Relaxed structures from a DFT study of these cases:
- (1-ethyl-1,4-cyclohexadiene)(ethylbenzene)ruthenium adsorbed on β-Si3N4(0001) with 6.0 OH and 6.0 NH per nm²
- the reaction O-H* + Ru(PhEt)(Et-chd) → O-Ru(PhEt)(Et-chd·H)* (Ru(PhEt)(Et-chd) = (1-ethyl-1,4-cyclohexadiene)(ethylbenzene)ruthenium) on β-Si3N4(0001) with 6.0 OH and 6.0 NH per nm²
- the reaction O-H* + Ru(PhEt)(Et-chd) → O-Ru(Et-chd)(PhEt·H)* (Ru(PhEt)(Et-chd) = (1-ethyl-1,4-cyclohexadiene)(ethylbenzene)ruthenium) on β-Si3N4(0001) with 6.0 OH and 6.0 NH per nm²
- the reaction Ru(PhEt)(Et-chd) → RuC8H12(H)* + C8H10* (addition of the surface's N-H to its Et-chd ligand and its Ru, with what it took from the surface in brackets, in which further bonds part too; Ru(PhEt)(Et-chd) = (1-ethyl-1,4-cyclohexadiene)(ethylbenzene)ruthenium) on β-Si3N4(0001) with 6.0 OH and 6.0 NH per nm²
- the reaction Ru(PhEt)(Et-chd) → Ru(PhEt)* + Et-chd (Ru(PhEt)(Et-chd) = (1-ethyl-1,4-cyclohexadiene)(ethylbenzene)ruthenium) on β-Si3N4(0001) with 6.0 OH and 6.0 NH per nm²

They can include metastable forms and reference structures, such as a clean host or a free molecule. Learned potentials proposed many of the starting structures, and made any amorphous part.

A slab (C16H58N60O9RuSi45), relaxed in r2SCAN+rVV10 with the first 60 atoms held:
189
Lattice="13.1581 0 0 -6.5791 11.3953 0 0 0 30" pbc="T T F"
H 10.907 0.976 6
H 6.859 1.361 6
H 1.971 1.461 6
H 4.328 4.775 6
H 0.28 5.159 6
H 8.55 5.26 6
H -2.251 8.573 6
H 6.859 8.958 6
H 1.971 9.058 6
H 4.546 1.866 6.36
H -0.657 2.727 6.36
H 9.268 3.005 6.359
H -2.033 5.664 6.36
H 5.922 6.525 6.36
H 2.69 6.803 6.359
H 4.546 9.463 6.36
H -0.657 10.323 6.36
H -3.89 10.602 6.359
N 8.772 0 7.197
Si 10.487 0.212 7.197
Si 7.731 1.378 7.197
Si 1.52 2.207 7.197
N -0.203 2.392 7.197
N 4.609 2.426 7.197
N 8.752 2.779 7.197
N 2.193 3.798 7.197
Si 3.908 4.011 7.197
Si 1.152 5.177 7.197
Si 8.099 6.006 7.197
N -1.97 6.225 7.197
N 6.376 6.19 7.197
N 2.173 6.577 7.197
N -4.386 7.597 7.197
Si -2.672 7.809 7.197
Si 7.731 8.975 7.197
Si 1.52 9.804 7.197
N -0.203 9.989 7.197
N 4.609 10.023 7.197
N -4.406 10.375 7.197
N 4.386 0 8.649
N 10.985 1.02 8.649
N 1.97 1.372 8.649
N 6.782 1.406 8.649
Si 5.059 1.591 8.649
Si -1.152 2.42 8.649
Si 9.251 3.586 8.649
N -2.193 3.798 8.649
N 4.406 4.818 8.649
N 0.203 5.205 8.649
N 8.549 5.171 8.649
Si -1.52 5.39 8.649
Si 5.427 6.218 8.649
Si 2.672 7.384 8.649
N 4.386 7.597 8.649
N -2.173 8.617 8.649
N 1.97 8.969 8.649
N 6.782 9.003 8.649
Si 5.059 9.188 8.649
Si -1.152 10.017 8.649
Si -3.908 11.183 8.649
N 8.771 0 10.12
Si 10.492 0.199 10.095
Si 7.74 1.392 10.097
Si 1.504 2.209 10.099
N -0.221 2.399 10.101
N 4.612 2.407 10.1
N 8.765 2.792 10.101
N 2.193 3.799 10.118
Si 3.913 3.996 10.098
Si 1.16 5.189 10.099
Si 8.084 6.008 10.099
N -1.964 6.206 10.103
N 6.359 6.197 10.098
N 2.187 6.59 10.099
N -4.386 7.596 10.119
Si -2.665 7.794 10.1
Si 7.74 8.987 10.098
Si 1.503 9.806 10.098
N -0.223 9.992 10.102
N 4.614 10.006 10.099
N -4.393 10.388 10.1
N 10.994 0.997 11.541
N 6.797 1.426 11.547
N 4.421 4.791 11.548
N 1.942 8.974 11.55
N 6.8 9.026 11.55
N 1.941 1.376 11.551
Si 5.077 1.583 11.562
Si -1.165 2.409 11.566
Si 9.243 3.606 11.566
N 0.223 5.226 11.551
N 8.518 5.174 11.552
Si -1.498 5.387 11.571
Si 5.414 6.205 11.56
Si 2.667 7.405 11.56
N -2.166 8.588 11.553
Si 5.08 9.186 11.562
Si -1.167 9.997 11.566
Si -3.917 11.201 11.565
N -2.194 3.8 11.664
N 4.387 7.6 11.657
N -2.195 11.392 11.664
Si 10.466 0.223 13.002
Si 7.729 1.359 13.013
Si 1.534 2.221 13.019
N -0.168 2.424 12.973
N 4.571 2.439 12.972
N 8.753 2.733 12.968
Si 3.896 4.018 13.015
Si 1.162 5.16 13.014
Si 8.109 6.015 13.018
N -2.007 6.244 12.974
N 6.407 6.224 12.966
N 2.188 6.535 12.966
Si -2.691 7.814 13.022
Si 7.73 8.955 13.018
Si 1.535 9.812 13.016
N -0.168 10.011 12.971
N 4.568 10.045 12.964
N -4.404 10.332 12.973
N 2.201 3.797 13.134
N 8.769 7.595 13.145
N 2.19 11.394 13.147
H 4.088 1.821 13.625
H 9.518 2.645 13.638
H 2.957 6.443 13.629
H 6.102 6.938 13.628
H 4.116 9.425 13.636
H -3.634 10.239 13.635
H -0.478 10.716 13.639
H -0.48 3.116 13.658
H -2.421 5.622 13.669
H 11.821 1.437 14.232
H 6 1.946 14.211
H 5.272 5.203 14.235
H 1.868 0.443 14.252
O 10.912 1.103 14.295
O 6.743 1.325 14.315
O 2.062 1.391 14.322
H 8.433 4.242 14.285
O 4.358 4.885 14.318
O 0.224 5.111 14.338
O 8.605 5.194 14.334
H 1.875 8.037 14.256
O -2.246 8.689 14.326
O 6.754 8.911 14.327
H -1.322 8.98 14.276
O 2.061 8.988 14.325
H 6.04 9.567 14.286
H -0.505 5.746 14.353
H 10.687 3.61 15.125
H -0.671 2.124 16.131
C -2.005 3.864 16.075
H 9.353 0.603 16.224
H 3.979 10.139 16.226
H -3.003 5.766 16.258
H -1.235 5.936 16.346
H 7.684 2.414 16.43
H 5.351 11.239 16.389
C -1 3.029 16.633
C -2.09 5.282 16.605
C 4.81 10.426 16.876
H 5.477 9.568 16.963
C 9.251 1.113 17.171
C 8.303 2.167 17.284
H 0.563 4.442 17.304
C -0.11 3.654 17.682
Ru 10.379 2.911 17.831
C -2.186 4.963 18.081
H 0.509 2.892 18.162
C 10.024 0.686 18.291
C 4.319 10.854 18.252
C 8.208 2.9 18.473
H 7.525 3.736 18.553
C -1.184 4.132 18.644
H -2.811 5.572 18.729
H 3.752 10.029 18.701
H 5.175 11.025 18.911
C 9.923 1.433 19.48
C 9.072 2.569 19.554
H 1.11 4.962 19.938
C -0.893 4.137 20.118
H -0.145 6.174 20.193
H 10.533 1.163 20.335
H -0.557 3.143 20.432
H 9.049 3.161 20.46
C 0.18 5.17 20.471
H -1.811 4.353 20.675
H 0.4 5.166 21.541
